Relaxed structures from a DFT study of a Si dangling bond (backed by three Si, a centre of the Pb family) near the interface of Si2N2O on Si(001)

They can include metastable forms and reference structures, such as a clean host or a free molecule. Learned potentials proposed many of the starting structures, and made any amorphous part.

A periodic cell (H15N100O50Si322, charge -1), relaxed in HSE06:
487
Lattice="11.5491 11.5491 0 -11.5491 11.5491 0 -0.0578 0.2343 28.0609" pbc="T T T"
O -4.207 7.486 0.096
O 7.341 7.495 0.097
N -0.221 0.223 0.164
N -0.221 11.775 0.166
N -8.042 14.872 0.37
N 3.507 14.874 0.372
Si -2.043 3.908 0.73
Si -5.005 11.497 0.673
Si 6.544 11.498 0.675
Si -2.042 15.458 0.731
Si -5.668 7.633 0.859
Si 5.881 7.635 0.862
Si 1.361 7.76 0.911
Si -10.169 11.878 0.892
Si 1.381 11.88 0.893
Si -6.448 15.239 0.943
Si 5.102 15.24 0.944
Si 1.362 19.31 0.908
Si -1.075 7.804 1.016
Si -1.844 11.65 0.98
Si 9.704 11.649 0.979
Si -1.074 19.354 1.015
Si 2.082 4.016 1.143
Si 2.082 15.566 1.144
Si -9.655 9.804 2.042
Si 1.894 9.804 2.042
Si -1.926 5.864 2.097
Si -5.589 9.649 2.094
Si 5.959 9.65 2.097
Si -5.733 13.355 2.126
Si 5.817 13.356 2.127
Si -1.925 17.414 2.097
Si 5.586 5.713 2.193
Si 5.585 17.262 2.194
Si -2.017 2.058 2.256
Si -1.792 9.681 2.259
Si -2.017 13.608 2.256
Si -1.792 21.23 2.259
Si 1.674 2.081 2.414
Si 1.921 5.976 2.369
Si 1.675 13.631 2.415
Si 1.921 17.527 2.369
Si -7.652 9.759 3.379
Si 3.896 9.759 3.38
Si -3.908 5.814 3.456
Si -7.743 13.462 3.492
Si 3.806 13.463 3.493
Si -3.907 17.363 3.456
Si -0.073 5.774 3.607
Si -3.767 9.62 3.57
Si 7.783 9.619 3.571
Si 0.092 9.748 3.621
Si -3.918 13.54 3.6
Si 7.631 13.539 3.6
Si -0.072 17.324 3.607
Si 0.092 21.296 3.621
Si -0.185 2.04 3.747
Si 3.825 5.93 3.695
Si -0.186 13.591 3.748
Si 3.825 17.48 3.695
Si -3.877 3.938 4.905
Si -3.869 7.707 4.917
Si -0.017 7.765 4.921
Si -7.686 7.899 4.919
Si 3.863 7.899 4.918
Si -7.722 11.592 4.891
Si -3.851 11.581 4.915
Si 3.826 11.592 4.892
Si 7.699 11.58 4.915
Si -7.716 15.429 4.871
Si 3.832 15.43 4.872
Si -3.877 15.487 4.906
Si -3.868 19.256 4.917
Si -0.016 19.314 4.922
Si -0.036 0.075 5.018
Si -0.037 11.625 5.017
Si -0.071 3.945 5.055
Si -0.071 15.495 5.056
Si -2.006 3.937 6.342
Si 1.93 3.893 6.275
Si -5.783 7.804 6.303
Si -1.947 7.752 6.3
Si 1.922 7.787 6.276
Si 5.766 7.803 6.303
Si -9.624 11.619 6.301
Si -5.792 11.611 6.259
Si -1.971 11.597 6.338
Si 1.923 11.622 6.3
Si 5.757 11.61 6.259
Si 9.579 11.594 6.338
Si 1.929 15.443 6.276
Si -5.807 15.486 6.254
Si -2.006 15.486 6.343
Si 5.742 15.486 6.253
Si -1.947 19.299 6.301
Si 1.922 19.335 6.277
Si 1.938 5.827 7.614
Si 5.734 5.842 7.641
Si -5.789 13.558 7.614
Si 5.759 13.558 7.613
Si 1.936 17.376 7.617
Si 5.732 17.391 7.64
Si -1.964 5.842 7.693
Si -9.652 9.699 7.662
Si -5.788 9.725 7.668
Si -1.974 9.678 7.689
Si 1.893 9.701 7.658
Si 5.76 9.725 7.669
Si 9.576 9.676 7.689
Si -9.627 13.545 7.656
Si -1.969 13.545 7.671
Si 1.921 13.546 7.658
Si 9.581 13.544 7.67
Si -1.964 17.391 7.695
Si -0.02 1.999 8.999
Si -3.901 5.835 9.03
Si 0.009 5.801 8.984
Si 3.821 5.819 9.016
Si -7.721 9.717 9.024
Si -0.023 9.694 9.025
Si 3.823 9.721 9.02
Si -7.703 13.572 8.997
Si -3.893 13.557 9.019
Si -0.021 13.552 9.002
Si 3.846 13.573 8.998
Si 7.656 13.554 9.016
Si 0.008 17.348 8.988
Si -3.901 17.382 9.033
Si 3.821 17.368 9.018
Si -0.022 21.238 9.026
Si -3.893 9.724 9.058
Si 7.657 9.719 9.058
Si 0.003 7.723 10.323
Si 3.821 7.76 10.326
Si 0.002 19.27 10.328
Si 3.821 19.306 10.335
Si -0.019 0.092 10.367
Si -0.007 3.899 10.4
Si -3.906 7.766 10.36
Si 7.645 7.764 10.365
Si -0.022 11.646 10.37
Si -7.711 11.677 10.372
Si -3.89 11.67 10.414
Si 3.831 11.678 10.371
Si 7.658 11.666 10.411
Si -0.01 15.449 10.407
Si -7.732 15.454 10.419
Si -3.887 15.452 10.421
Si 3.811 15.454 10.42
Si 7.659 15.451 10.414
Si -1.937 7.73 11.637
Si -1.935 19.267 11.645
Si -5.831 7.731 11.707
Si 5.712 7.73 11.702
Si 1.916 7.76 11.692
Si 9.612 11.65 11.731
Si -9.638 11.711 11.725
Si -1.938 11.664 11.736
Si 1.907 11.721 11.73
Si 1.915 19.301 11.7
Si -1.939 3.892 11.763
Si 1.893 3.898 11.816
Si -5.821 11.687 11.78
Si 5.725 11.678 11.774
Si -5.818 15.436 11.796
Si -1.94 15.443 11.777
Si 1.892 15.448 11.821
Si 5.731 15.432 11.791
Si -1.924 9.658 12.947
Si -9.646 9.739 12.955
Si -5.854 9.681 12.987
Si 1.904 9.744 12.951
Si 5.695 9.677 12.988
Si -1.925 21.198 12.951
Si -1.976 5.86 13.058
Si 1.921 5.873 13.113
Si -5.803 17.377 13.109
Si -1.977 17.407 13.08
Si 1.906 17.416 13.125
Si 5.74 17.369 13.11
Si -1.895 1.979 13.178
Si -1.898 13.533 13.197
Si -9.66 13.544 13.264
Si -5.818 13.568 13.266
Si 1.871 13.551 13.275
Si 5.715 13.56 13.254
Si 7.666 9.534 14.207
Si -3.881 9.553 14.203
Si -7.777 9.698 14.337
Si 3.77 9.699 14.336
Si 0.001 9.829 14.278
Si -0.001 21.359 14.284
Si -0.056 5.991 14.386
Si -0.063 17.498 14.425
Si -3.879 5.781 14.46
Si 3.851 5.803 14.502
Si 7.728 13.487 14.523
Si -3.885 17.309 14.474
Si 3.846 17.352 14.502
Si -3.816 13.53 14.557
Si -0.034 2.033 14.69
Si -7.757 13.538 14.707
Si 3.783 13.538 14.704
Si -0.044 13.616 14.719
Si -3.887 11.381 15.586
Si 7.658 11.363 15.588
Si -3.952 7.755 15.722
Si 3.776 7.805 15.716
Si -0.021 7.998 15.661
Si -3.94 19.288 15.728
Si 3.772 19.354 15.718
Si -0.03 19.527 15.667
Si 0.004 4.188 15.845
Si -3.742 3.893 15.894
Si -7.75 11.44 15.907
Si 3.793 11.441 15.907
Si -0.112 11.498 15.937
Si -3.644 15.476 15.949
Si -0.108 15.737 15.943
Si -0.113 23.032 15.94
Si 3.826 4.007 16.082
Si 3.792 15.555 16.077
Si -1.996 8.22 16.899
Si -5.697 10.695 16.892
Si 5.842 10.684 16.888
Si -1.992 19.75 16.92
Si 5.659 8.17 17.05
Si 1.854 7.866 17.078
Si -5.898 8.179 17.052
Si 1.845 19.409 17.08
Si -2.181 11.113 17.158
Si 9.362 11.106 17.161
Si -5.612 15.226 17.207
Si 5.883 15.215 17.221
Si -1.822 4.425 17.302
Si 1.809 4.64 17.317
Si -9.72 11.098 17.256
Si 1.825 11.106 17.26
Si 1.769 16.188 17.313
Si -1.82 15.746 17.557
N 1.688 6.301 18.021
N 1.906 9.444 17.98
N -2.445 9.582 18.038
N 9.095 9.586 18.043
O -2.249 12.531 18.004
O 9.284 12.544 17.999
N 1.697 17.852 18.025
N 1.906 20.993 17.978
H -1.502 3.353 18.266
N 6.079 13.739 18.256
N -5.45 13.75 18.258
O -6.219 7.257 18.415
O 5.316 7.263 18.418
Si -1.79 18.064 18.427
O 1.496 3.498 18.477
Si -1.78 6.585 18.452
O 1.543 15.056 18.498
N -9.607 12.206 18.6
N 1.942 12.206 18.61
N -5.253 16.241 18.625
N 6.303 16.234 18.618
Si 6.153 12.041 18.718
Si -5.376 12.057 18.723
N -3.285 7.159 19.085
N -3.285 18.695 19.078
Si 1.731 2.204 19.412
Si 5.496 5.977 19.413
Si 1.733 13.757 19.425
Si 5.502 17.522 19.414
Si 8.305 8.833 19.464
Si -3.242 8.854 19.465
Si 8.846 13.002 19.477
Si -2.685 13.056 19.46
Si -4.916 14.818 19.509
Si 6.637 14.805 19.498
N -0.526 7.043 19.632
N -6.679 11.224 19.6
N 4.86 11.208 19.6
N -0.529 18.591 19.621
Si 1.117 6.552 19.672
Si 1.663 9.45 19.684
Si -8.224 11.893 19.703
Si 3.319 11.888 19.712
Si 1.109 18.102 19.669
Si 1.661 20.999 19.682
H -3.64 6.68 19.906
O -4.721 9.4 19.924
O 6.824 9.388 19.928
N 7.491 12.03 19.871
N -4.035 12.052 19.866
H -3.644 18.211 19.893
N 4.098 5.138 19.991
O 0.089 9.648 20.037
N -8.181 13.601 19.962
N 3.371 13.59 19.984
N -3.327 14.579 20.001
N 8.241 14.561 19.957
N 4.112 16.68 19.994
O 0.089 21.198 20.04
N 2.11 7.903 20.336
N 2.114 19.455 20.333
O -1.433 12.745 20.444
O 10.118 12.717 20.439
N -9.013 10.624 20.601
N 2.532 10.619 20.611
Si -7.44 14.97 20.65
Si -0.7 8.393 20.713
Si -6.023 10.025 20.743
Si 5.522 10.012 20.743
Si 4.117 14.963 20.659
Si -0.701 19.932 20.701
N 1.336 5.314 20.782
O -5.285 6.477 20.822
O 6.254 6.473 20.826
O -5.855 14.676 20.843
O 5.709 14.668 20.839
N 1.344 16.867 20.783
N 0.805 2.49 20.927
N -2.315 8.793 20.932
N 0.808 14.046 20.94
N -2.316 20.337 20.93
Si 2.993 5.476 21.238
Si 3 17.027 21.233
N -6.812 8.603 21.43
N 4.73 8.596 21.435
Si -0.705 2.064 21.581
Si -4.037 11.896 21.576
Si 7.493 11.884 21.584
Si -0.708 13.633 21.589
Si -3.116 3.256 21.669
Si -3.122 14.814 21.701
O -1.507 3.488 21.778
Si 1.338 3.899 21.78
Si 3.08 8.132 21.8
O -1.512 15.052 21.806
Si 1.343 15.457 21.783
Si 3.083 19.684 21.792
N 3.053 3.881 21.872
N 3.06 15.435 21.875
N -5.506 11.146 21.983
N 6.026 11.138 21.988
H -3.854 4.429 22.117
Si -5.64 7.455 22.098
Si 5.906 7.451 22.1
O -0.037 8.17 22.183
H -3.866 15.975 22.171
O -0.038 19.717 22.177
Si -9.117 10.777 22.275
Si 2.423 10.773 22.284
N -2.828 10.979 22.335
N 8.709 10.975 22.335
N 3.066 6.583 22.511
Si -2.861 9.297 22.47
Si 8.688 9.29 22.466
N -3.507 13.315 22.5
N 8.041 13.314 22.48
N 3.075 18.137 22.505
N -4.375 8.475 22.735
N 7.17 8.473 22.735
O -7.924 11.714 22.734
O 3.614 11.71 22.749
O -10.459 11.436 22.832
O 1.084 11.432 22.842
N 2.579 9.249 22.985
N -8.963 9.254 22.978
N -0.794 1.416 23.202
Si -6.402 11.875 23.218
Si 5.136 11.87 23.225
N -0.793 12.973 23.209
N 0.799 4.255 23.434
Si -2.405 12.265 23.404
Si 9.14 12.263 23.397
N -6.379 13.584 23.394
N 5.167 13.58 23.392
H -5.508 14.094 23.392
H 6.04 14.086 23.395
N 0.804 15.815 23.438
N -6.163 6.394 23.467
N 5.383 6.393 23.472
H -4.762 8.821 23.612
H 6.784 8.822 23.611
Si -0.459 8.065 23.742
Si -0.457 19.617 23.736
Si 0.815 1.088 23.881
O -3.602 6.05 23.872
N -1.815 9.126 23.909
Si 0.813 12.642 23.884
O -3.604 17.61 23.88
N -1.815 20.677 23.905
Si 3.775 5.976 23.986
N -1.024 6.493 23.955
N -9.352 13.681 23.962
N 2.197 13.685 23.963
Si 3.777 17.528 23.982
N -1.024 18.046 23.959
Si -7.68 14.157 24.299
Si 3.868 14.159 24.299
N 3.491 4.318 24.439
Si -0.237 5.093 24.425
N 3.495 15.87 24.44
Si -0.236 16.647 24.427
Si -5.022 5.981 24.618
Si 2.18 9.347 24.639
Si -5.024 17.531 24.623
Si 2.185 20.899 24.632
Si 1.887 3.686 24.672
Si 1.89 15.24 24.673
Si -2.345 5.936 24.836
N 0.87 8.202 24.842
N -6.132 11.361 24.818
N 5.415 11.359 24.824
Si -2.345 17.49 24.841
N 0.873 19.756 24.836
H -9.796 10.682 24.934
H 1.745 10.678 24.942
N -3.015 11.573 24.907
N 8.532 11.577 24.902
N -1.677 4.351 25.03
N -1.676 15.905 25.033
H -6.351 10.424 25.129
H 5.198 10.423 25.137
Si -2.334 10.04 25.275
Si 9.211 10.041 25.269
O -5.001 16.043 25.262
O 6.548 16.043 25.262
N 3.204 6.791 25.404
O -10.989 12.263 25.442
O 0.565 12.267 25.446
N 3.205 18.343 25.4
O -8.11 9.302 25.736
O 3.436 9.3 25.741
O -5.111 7.14 25.765
O 6.433 7.138 25.772
N 0.686 5.513 25.865
Si 1.509 6.975 25.869
N 0.684 17.069 25.869
Si 1.51 18.53 25.866
N -7.422 13.629 25.969
N 4.127 13.631 25.97
O -3.451 9.195 26.114
O 8.092 9.197 26.106
Si -6.124 12.535 26.064
Si 5.423 12.536 26.067
N -4.678 13.512 26.144
N 6.87 13.513 26.144
O -2.643 6.682 26.249
N 1.639 3.235 26.339
O -1.129 10.493 26.278
N -1.752 13.291 26.332
N 9.797 13.29 26.332
N 1.64 14.79 26.34
O -2.645 18.234 26.255
O -1.136 22.042 26.276
Si -3.286 12.533 26.369
Si 8.261 12.533 26.368
Si -1.784 3.433 26.458
Si -0.57 12.028 26.539
Si 10.977 12.026 26.538
Si -1.783 14.984 26.459
Si -3.848 7.716 26.603
Si 3.537 7.947 26.65
Si -4.665 15.175 26.614
Si 6.883 15.176 26.614
Si -3.851 19.268 26.604
Si 3.539 19.499 26.646
Si -8.604 13.98 27.149
Si 2.944 13.983 27.149
Si 0.804 4.412 27.258
Si 0.804 15.966 27.259
N -3.17 3.88 27.381
N 1.977 7.663 27.391
N -3.17 15.429 27.382
N 1.979 19.217 27.388
O -6.095 11.678 27.46
O 5.452 11.681 27.464
O -5.751 15.765 27.612
O 5.798 15.766 27.613
N -0.755 3.985 27.704
O -6.85 8.019 27.733
O 4.696 8.02 27.738
H -1.54 8.169 27.666
N -0.754 15.535 27.705
H -1.539 19.721 27.666
O -9.143 12.563 27.795
O 2.405 12.566 27.795
N -3.406 11.844 28.007
N 8.142 11.844 28.006
